Relaxed structures: Im-3m Li(110) on P63/mcm Zr5Ge3(10-10)

16 cells of Li(110) on 3 of Zr5Ge3(10-10), with [1-10] along [1-213]; the film is strained by +0.5% and −1.4% in the plane and +0.4% along its normal. The learned potential PET-MAD placed the film on the substrate, for up to three pairs of terminations. DFT then relaxed up to 6 Å on each side of the interface, with the rest of the substrate held and the rest of the film rigid, and the same atoms of each slab alone.

The interface (Ge36Li80Zr60), relaxed in r2SCAN+rVV10:
176
Lattice="5.5944 8.0616 0 -11.1887 8.0616 0 0 0 38.4" pbc="T T F"
Ge -1.4 2.456 7.147
Ge -4.197 5.614 7.147
Ge 1.397 5.614 7.147
Ge -6.994 10.518 7.147
Ge -1.4 10.518 7.147
Ge -4.197 13.675 7.147
Zr 0 0.009 7.497
Zr -8.39 8.063 7.497
Zr -5.595 8.07 7.497
Zr -2.796 8.063 7.497
Zr 0 8.07 7.497
Zr 2.799 8.063 7.497
Zr 1.401 3.02 8.013
Zr -6.992 5.054 8.001
Zr -1.398 5.054 8.001
Zr -4.193 11.082 8.013
Zr 1.401 11.082 8.013
Zr -6.992 13.116 8.001
Ge -6.992 7.144 9.81
Ge -1.398 7.144 9.81
Ge 4.197 7.144 9.81
Ge -9.79 8.98 9.812
Ge -4.195 8.98 9.812
Ge 1.399 8.98 9.812
Zr -1.4 2.017 9.857
Zr -4.198 6.045 9.856
Zr 1.397 6.045 9.856
Zr -6.994 10.079 9.857
Zr -1.4 10.079 9.857
Zr -4.198 14.106 9.856
Zr 1.397 3.014 11.594
Zr -6.995 5.05 11.593
Zr -1.4 5.05 11.593
Zr -4.198 11.075 11.594
Zr 1.397 11.075 11.594
Zr -6.995 13.111 11.593
Zr 0 0 12.158
Zr -8.392 8.062 12.158
Zr -5.594 8.062 12.158
Zr -2.797 8.062 12.158
Zr 0 8.062 12.158
Zr 2.797 8.062 12.158
Ge -1.399 2.468 12.538
Ge -4.196 5.594 12.538
Ge 1.399 5.594 12.538
Ge -6.993 10.529 12.538
Ge -1.399 10.529 12.538
Ge -4.196 13.656 12.538
Ge -6.993 6.498 14.105
Ge -1.399 6.498 14.105
Ge 4.196 6.498 14.105
Ge -9.79 9.625 14.105
Ge -4.196 9.625 14.105
Ge 1.399 9.625 14.105
Zr -5.594 4.031 14.485
Zr -2.797 4.031 14.485
Zr 0 4.031 14.485
Zr 2.797 4.031 14.485
Zr -5.594 12.092 14.485
Zr -2.797 12.092 14.485
Zr 1.396 7.049 15.046
Zr -6.991 9.075 15.046
Zr -1.397 1.016 15.05
Zr -4.2 7.048 15.051
Zr -1.395 9.075 15.05
Zr -4.199 15.107 15.053
Zr 1.393 2.035 16.8
Ge -1.4 3.131 16.807
Ge -4.185 4.945 16.814
Ge 1.386 4.939 16.797
Zr -6.994 6.026 16.831
Zr -1.402 6.021 16.807
Zr -4.198 10.101 16.808
Zr 1.394 10.096 16.831
Ge -6.985 11.183 16.797
Ge -1.413 11.178 16.815
Ge -4.197 12.991 16.81
Zr -6.992 14.088 16.801
Zr -1.386 1.045 18.558
Zr -4.21 7.041 18.595
Zr 1.404 7.033 18.57
Zr -7.016 9.088 18.57
Zr -1.4 9.079 18.593
Zr -4.222 15.071 18.571
Zr -5.595 4.034 19.086
Zr 0.025 3.981 19.108
Zr 2.794 4.028 19.055
Zr -2.782 4.053 19.119
Zr -5.625 12.147 19.11
Zr -2.815 12.054 19.122
Ge -1.327 6.477 19.511
Ge 4.109 6.534 19.51
Ge -9.725 9.587 19.507
Ge -4.293 9.644 19.508
Ge -7.002 6.494 19.584
Ge 1.386 9.626 19.584
Li -8.513 7.88 21.273
Li 0.029 7.861 21.294
Li -5.644 8.239 21.29
Li 2.901 8.258 21.271
Li -0.088 1.72 21.546
Li -2.873 6.46 21.548
Li -5.552 5.519 21.646
Li 2.701 5.551 21.603
Li -2.786 9.58 21.555
Li -8.38 10.586 21.611
Li -0.136 10.58 21.618
Li -5.565 14.407 21.564
Li -2.946 2.949 21.771
Li -0.315 5.074 21.778
Li -5.344 11.024 21.773
Li -2.749 13.193 21.753
Li 1.306 3.519 24.003
Li -4.291 4.456 24.032
Li -1.444 8.434 24.046
Li -1.492 11.549 23.999
Li -7.04 12.5 23.987
Li 1.265 6.541 24.078
Li -7.087 6.59 24.128
Li 4.095 7.545 24.071
Li -4.281 7.55 24.051
Li -9.838 8.452 24.05
Li 1.349 9.435 24.102
Li -7.008 9.472 24.056
Li -1.422 2.466 24.17
Li -4.307 13.499 24.168
Li -1.583 5.478 24.277
Li -4.183 10.469 24.29
Li -0.081 1.437 26.593
Li -2.878 3.453 26.593
Li -0.081 4.46 26.593
Li -5.675 5.468 26.593
Li 2.716 5.468 26.593
Li -2.878 6.476 26.593
Li -8.473 7.484 26.593
Li -0.081 7.484 26.593
Li -5.675 8.491 26.593
Li 2.716 8.491 26.593
Li -2.878 9.499 26.593
Li -8.473 10.507 26.593
Li -0.081 10.507 26.593
Li -5.675 11.514 26.593
Li -2.878 12.522 26.593
Li -5.675 14.537 26.593
Li -1.482 2.445 29.016
Li 1.316 3.452 29.016
Li -4.279 4.46 29.016
Li -1.482 5.468 29.016
Li -7.076 6.475 29.016
Li 1.315 6.475 29.016
Li -4.279 7.483 29.016
Li 4.113 7.483 29.016
Li -9.873 8.491 29.016
Li -1.482 8.491 29.016
Li -7.076 9.498 29.016
Li 1.315 9.498 29.016
Li -4.279 10.506 29.016
Li -1.482 11.514 29.016
Li -7.076 12.522 29.016
Li -4.279 13.529 29.016
Li -0.084 1.445 31.385
Li -2.882 3.46 31.385
Li -0.084 4.468 31.385
Li -5.679 5.476 31.385
Li 2.713 5.476 31.385
Li -2.882 6.483 31.385
Li -8.476 7.491 31.385
Li -0.084 7.491 31.385
Li -5.679 8.499 31.385
Li 2.713 8.499 31.385
Li -2.882 9.507 31.385
Li -8.476 10.514 31.385
Li -0.084 10.514 31.385
Li -5.679 11.522 31.385
Li -2.882 12.53 31.385
Li -5.679 14.545 31.385

The strained slab of Im-3m Li(110) alone (Li80), relaxed in r2SCAN+rVV10:
80
Lattice="5.5944 8.0616 0 -11.1887 8.0616 0 0 0 23.04" pbc="T T F"
Li -0.084 1.443 6.731
Li -2.882 3.459 6.731
Li -0.084 4.466 6.731
Li -5.679 5.474 6.731
Li 2.713 5.474 6.731
Li -2.882 6.482 6.731
Li -8.476 7.49 6.731
Li -0.085 7.49 6.731
Li -5.679 8.497 6.731
Li 2.713 8.497 6.731
Li -2.882 9.505 6.731
Li -8.476 10.513 6.731
Li -0.085 10.513 6.731
Li -5.679 11.52 6.731
Li -2.882 12.528 6.731
Li -5.679 14.544 6.731
Li -1.48 2.445 9.099
Li 1.317 3.453 9.099
Li -4.277 4.46 9.099
Li -1.48 5.468 9.099
Li -7.074 6.476 9.099
Li 1.317 6.476 9.099
Li -4.277 7.484 9.099
Li 4.114 7.484 9.099
Li -9.871 8.491 9.099
Li -1.48 8.491 9.099
Li -7.074 9.499 9.099
Li 1.317 9.499 9.099
Li -4.277 10.507 9.099
Li -1.48 11.514 9.099
Li -7.074 12.522 9.099
Li -4.277 13.53 9.099
Li -0.081 1.435 11.517
Li -2.878 3.451 11.517
Li -0.081 4.458 11.517
Li -5.675 5.466 11.517
Li 2.716 5.466 11.517
Li -2.878 6.474 11.517
Li -8.472 7.481 11.517
Li -0.081 7.481 11.517
Li -5.675 8.489 11.517
Li 2.716 8.489 11.517
Li -2.878 9.497 11.517
Li -8.472 10.505 11.517
Li -0.081 10.505 11.517
Li -5.675 11.512 11.517
Li -2.878 12.52 11.517
Li -5.675 14.535 11.517
Li -1.481 2.442 13.94
Li 1.316 3.45 13.94
Li -4.279 4.458 13.94
Li -1.481 5.466 13.94
Li -7.076 6.473 13.94
Li 1.316 6.473 13.94
Li -4.279 7.481 13.94
Li 4.113 7.481 13.94
Li -9.873 8.489 13.94
Li -1.481 8.489 13.94
Li -7.076 9.496 13.94
Li 1.316 9.496 13.94
Li -4.279 10.504 13.94
Li -1.481 11.512 13.94
Li -7.076 12.519 13.94
Li -4.279 13.527 13.94
Li -0.084 1.443 16.309
Li -2.881 3.458 16.309
Li -0.084 4.466 16.309
Li -5.678 5.473 16.309
Li 2.713 5.474 16.309
Li -2.881 6.481 16.309
Li -8.476 7.489 16.309
Li -0.084 7.489 16.309
Li -5.678 8.497 16.309
Li 2.713 8.497 16.309
Li -2.881 9.504 16.309
Li -8.476 10.512 16.309
Li -0.084 10.512 16.309
Li -5.678 11.52 16.309
Li -2.881 12.527 16.309
Li -5.678 14.543 16.309

The interface (Ge36Li80Zr60), relaxed in r2SCAN+rVV10:
176
Lattice="5.5944 8.0616 0 -11.1887 8.0616 0 0 0 38.4" pbc="T T F"
Ge -1.399 3.056 7.221
Ge -4.194 5.006 7.22
Ge 1.401 5.006 7.22
Ge -6.994 11.118 7.221
Ge -1.399 11.118 7.221
Ge -4.194 13.067 7.22
Zr 1.394 2.218 7.253
Zr -6.996 5.842 7.255
Zr -1.402 5.842 7.255
Zr -4.2 10.279 7.253
Zr 1.394 10.279 7.253
Zr -6.996 13.904 7.255
Zr -9.791 7.061 8.944
Zr -4.196 7.061 8.944
Zr 1.398 7.061 8.944
Zr -6.993 9.061 8.943
Zr -1.399 9.061 8.943
Zr 4.196 9.061 8.943
Zr -5.595 4.031 9.547
Zr -2.797 4.029 9.548
Zr 0 4.031 9.547
Zr 2.797 4.029 9.548
Zr -5.595 12.093 9.547
Zr -2.797 12.091 9.548
Ge -6.992 6.497 9.882
Ge -1.397 6.497 9.882
Ge 4.197 6.497 9.882
Ge -9.79 9.625 9.882
Ge -4.195 9.625 9.882
Ge 1.399 9.625 9.882
Ge -1.397 2.457 11.459
Ge -4.194 5.602 11.461
Ge 1.401 5.602 11.461
Ge -6.991 10.519 11.459
Ge -1.397 10.519 11.459
Ge -4.194 13.664 11.461
Zr 0 0 11.842
Zr -8.392 8.062 11.842
Zr -5.594 8.062 11.842
Zr -2.797 8.062 11.842
Zr 0 8.062 11.842
Zr 2.797 8.062 11.842
Zr 1.399 3.007 12.396
Zr -6.993 5.054 12.396
Zr -1.399 5.054 12.396
Zr -4.196 11.069 12.396
Zr 1.399 11.069 12.396
Zr -6.993 13.116 12.396
Zr -1.399 1.984 14.169
Zr -4.196 6.078 14.169
Zr 1.399 6.078 14.169
Ge -6.993 7.157 14.169
Ge -1.399 7.157 14.169
Ge 4.196 7.157 14.169
Ge -9.79 8.966 14.169
Ge -4.196 8.966 14.169
Ge 1.399 8.966 14.169
Zr -6.993 10.045 14.169
Zr -1.399 10.045 14.169
Zr -4.196 14.14 14.169
Zr 1.399 2.986 15.956
Zr -6.995 5.065 15.954
Zr -1.396 5.083 15.957
Zr -4.197 11.043 15.956
Zr 1.403 11.06 15.957
Zr -6.994 13.137 15.958
Zr 0 0 16.497
Zr -8.396 8.06 16.515
Zr -5.6 8.051 16.506
Zr -2.796 8.063 16.517
Zr 0.008 8.076 16.506
Zr 2.802 8.065 16.516
Ge -1.393 2.497 16.844
Ge 1.39 5.572 16.834
Ge -6.984 10.554 16.837
Ge -4.196 13.625 16.846
Ge -4.195 5.59 16.859
Ge -1.4 10.536 16.86
Ge -6.984 6.515 18.536
Ge -1.383 6.54 18.504
Ge 4.222 6.523 18.532
Ge -9.817 9.603 18.528
Ge -4.206 9.591 18.505
Ge 1.393 9.611 18.544
Zr -5.592 4.033 18.811
Zr 2.797 4.032 18.794
Zr -2.787 4.064 18.81
Zr -2.803 12.063 18.812
Zr 0.003 4.04 18.86
Zr -5.596 12.09 18.867
Zr 1.435 6.969 19.244
Zr -7.028 9.151 19.248
Zr -1.398 1.088 19.262
Zr -4.203 7.005 19.34
Zr -1.384 9.125 19.342
Zr -4.195 15.04 19.262
Li -7.1 5.924 21.003
Li -1.291 6.31 21.021
Li -4.278 9.822 21.018
Li 1.514 10.224 21.015
Li 4.208 6.18 21.09
Li -9.79 9.956 21.08
Li -1.482 3.545 21.681
Li 1.447 4.839 21.685
Li -4.268 5.043 21.694
Li -1.308 11.114 21.691
Li -7.019 11.285 21.685
Li -4.098 12.589 21.681
Li 1.167 7.849 22.039
Li -6.676 8.289 22.042
Li -9.77 7.38 22.151
Li 4.252 8.761 22.156
Li -2.755 8.087 22.633
Li 0.062 2.932 24.031
Li -8.062 6.029 24.044
Li 0.033 6.001 24.049
Li -5.173 7.067 24.03
Li -0.333 9.101 24.026
Li 2.547 10.125 24.05
Li -5.565 10.169 24.05
Li -5.584 13.236 24.039
Li -5.563 4.046 24.125
Li -2.655 5.137 24.109
Li 2.905 6.965 24.077
Li -8.434 9.207 24.064
Li -2.876 11.018 24.116
Li -8.354 12.124 24.183
Li -11.152 8.081 24.427
Li -1.368 1.022 26.54
Li -4.165 3.037 26.54
Li -1.368 4.045 26.54
Li -6.962 5.052 26.54
Li 1.429 5.052 26.54
Li -4.165 6.06 26.54
Li -9.759 7.068 26.54
Li -1.368 7.068 26.54
Li -6.962 8.075 26.54
Li 1.43 8.075 26.54
Li -4.165 9.083 26.54
Li -9.759 10.091 26.54
Li -1.368 10.091 26.54
Li -6.962 11.098 26.54
Li -4.165 12.106 26.54
Li -6.962 14.121 26.54
Li -2.768 2.029 28.963
Li 0.029 3.036 28.963
Li -5.566 4.044 28.963
Li -2.768 5.052 28.963
Li -8.363 6.059 28.963
Li 0.029 6.059 28.963
Li -5.566 7.067 28.963
Li 2.826 7.067 28.963
Li -11.16 8.075 28.963
Li -2.768 8.075 28.963
Li -8.363 9.082 28.963
Li 0.029 9.083 28.963
Li -5.566 10.09 28.963
Li -2.768 11.098 28.963
Li -8.363 12.106 28.963
Li -5.566 13.113 28.963
Li -1.371 1.029 31.332
Li -4.168 3.044 31.332
Li -1.371 4.052 31.332
Li -6.966 5.06 31.332
Li 1.426 5.06 31.332
Li -4.168 6.067 31.332
Li -9.763 7.075 31.332
Li -1.371 7.075 31.332
Li -6.966 8.083 31.332
Li 1.426 8.083 31.332
Li -4.168 9.091 31.332
Li -9.763 10.098 31.332
Li -1.371 10.098 31.332
Li -6.966 11.106 31.332
Li -4.168 12.114 31.332
Li -6.966 14.129 31.332

The interface (Ge36Li80Zr60), relaxed in r2SCAN+rVV10:
176
Lattice="5.5944 8.0616 0 -11.1887 8.0616 0 0 0 38.4" pbc="T T F"
Zr -1.399 1.087 7.344
Zr -4.196 6.982 7.343
Zr 1.399 6.982 7.343
Zr -6.993 9.148 7.344
Zr -1.399 9.148 7.344
Zr -4.196 15.044 7.343
Zr -5.596 4.032 7.74
Zr -2.793 4.033 7.741
Zr -0.001 4.032 7.74
Zr -8.388 12.095 7.741
Zr -5.596 12.094 7.74
Zr -2.793 12.095 7.741
Ge -6.987 6.493 8.004
Ge -1.393 6.493 8.004
Ge 4.201 6.493 8.004
Ge -9.786 9.636 8
Ge -4.192 9.636 8
Ge 1.402 9.636 8
Ge -1.399 2.502 9.729
Ge -4.194 5.562 9.729
Ge 1.4 5.562 9.729
Ge -6.993 10.564 9.729
Ge -1.399 10.564 9.729
Ge -4.194 13.623 9.729
Zr 0 0.003 10.027
Zr -8.392 8.062 10.028
Zr -5.594 8.065 10.027
Zr -2.798 8.062 10.028
Zr 0 8.065 10.027
Zr 2.797 8.062 10.028
Zr 1.398 2.999 10.635
Zr -6.994 5.065 10.636
Zr -1.399 5.065 10.636
Zr -4.197 11.06 10.635
Zr 1.398 11.06 10.635
Zr -6.994 13.126 10.636
Zr -1.399 1.984 12.39
Zr -4.196 6.078 12.39
Zr 1.399 6.078 12.39
Ge -6.993 7.157 12.39
Ge -1.399 7.157 12.39
Ge 4.196 7.157 12.39
Ge -9.79 8.966 12.39
Ge -4.196 8.966 12.39
Ge 1.399 8.966 12.39
Zr -6.993 10.045 12.39
Zr -1.399 10.045 12.39
Zr -4.196 14.14 12.39
Zr 1.399 3.007 14.163
Zr -6.993 5.054 14.163
Zr -1.399 5.054 14.163
Zr -4.196 11.069 14.163
Zr 1.399 11.069 14.163
Zr -6.993 13.116 14.163
Zr -8.394 8.06 14.704
Zr -5.593 8.059 14.71
Zr -2.796 8.064 14.704
Zr 0.003 8.068 14.716
Zr 2.797 8.061 14.714
Zr 5.59 8.059 14.713
Ge -1.392 2.474 15.114
Ge -4.188 5.589 15.105
Ge 1.39 5.596 15.117
Ge -6.996 10.53 15.103
Ge -1.399 10.53 15.107
Ge -4.202 13.654 15.101
Ge -6.998 6.489 16.647
Ge -1.393 6.502 16.642
Ge -9.788 9.627 16.639
Ge -4.191 9.626 16.647
Ge 4.196 6.496 16.663
Ge 1.41 9.631 16.661
Zr -2.787 4.032 17.097
Zr 0.005 4.037 17.107
Zr 2.792 4.033 17.075
Zr -5.604 12.085 17.063
Zr -2.812 12.097 17.058
Zr -0.004 12.094 17.056
Zr -1.373 1.016 17.61
Zr -4.208 7.054 17.601
Zr 1.414 7.06 17.645
Zr -6.99 9.059 17.605
Zr -1.394 9.078 17.642
Zr -4.195 15.111 17.61
Zr -7.036 6.02 19.3
Zr -1.461 6.012 19.267
Zr -9.774 10.076 19.275
Zr -4.219 10.108 19.294
Zr 1.344 10.192 19.298
Zr -6.956 14.008 19.307
Ge -4.21 4.99 19.401
Ge -6.988 11.127 19.387
Ge -1.432 11.216 19.374
Ge -4.204 13.022 19.396
Ge -1.349 3.04 19.477
Ge 1.446 4.988 19.461
Li 3.521 8.619 20.588
Li -4.493 7.135 20.726
Li 0.755 7.428 20.702
Li -9.861 7.178 20.846
Li -7.022 8.922 20.789
Li -1.463 9.216 20.875
Li -2.772 3.974 21.405
Li -5.604 4.089 21.379
Li -2.813 12.099 21.438
Li -0.024 4.444 21.456
Li -8.373 11.449 21.518
Li -5.607 12.1 21.466
Li -0.307 1.886 21.707
Li 2.497 5.916 21.789
Li -2.19 6.843 22.118
Li -4.153 9.405 22.251
Li 1.418 9.684 22.849
Li -6.841 6.701 22.909
Li 4.444 7.542 23.392
Li -9.491 8.944 23.454
Li -6.721 9.789 23.828
Li -4.023 13.943 23.77
Li -4.008 4.647 23.922
Li -1.368 8.918 23.933
Li 1.371 3.714 24.018
Li -1.109 5.515 24.032
Li -1.249 11.909 24.005
Li -6.934 12.782 24.008
Li -1.595 2.532 24.075
Li 1.429 6.981 24.06
Li -4.261 7.513 24.152
Li -4.031 11.081 24.188
Li 0.066 1.702 26.393
Li -2.731 3.717 26.393
Li 0.066 4.725 26.393
Li -5.528 5.733 26.393
Li 2.863 5.733 26.393
Li -2.731 6.741 26.393
Li -8.325 7.748 26.393
Li 0.066 7.748 26.393
Li -5.528 8.756 26.393
Li 2.863 8.756 26.393
Li -2.731 9.764 26.393
Li -8.325 10.771 26.393
Li 0.066 10.771 26.393
Li -5.528 11.779 26.393
Li -2.731 12.787 26.393
Li -5.528 14.802 26.393
Li -1.334 2.709 28.816
Li 1.463 3.717 28.816
Li -4.132 4.725 28.816
Li -1.334 5.732 28.816
Li -6.929 6.74 28.816
Li 1.463 6.74 28.816
Li -4.132 7.748 28.816
Li 4.26 7.748 28.816
Li -9.726 8.755 28.816
Li -1.334 8.755 28.816
Li -6.929 9.763 28.816
Li 1.463 9.763 28.816
Li -4.132 10.771 28.816
Li -1.334 11.778 28.816
Li -6.929 12.786 28.816
Li -4.132 13.794 28.816
Li 0.063 1.71 31.185
Li -2.734 3.725 31.185
Li 0.063 4.733 31.185
Li -5.531 5.74 31.185
Li 2.86 5.74 31.185
Li -2.734 6.748 31.185
Li -8.329 7.756 31.185
Li 0.063 7.756 31.185
Li -5.531 8.764 31.185
Li 2.86 8.764 31.185
Li -2.734 9.771 31.185
Li -8.329 10.779 31.185
Li 0.063 10.779 31.185
Li -5.531 11.787 31.185
Li -2.734 12.794 31.185
Li -5.532 14.81 31.185
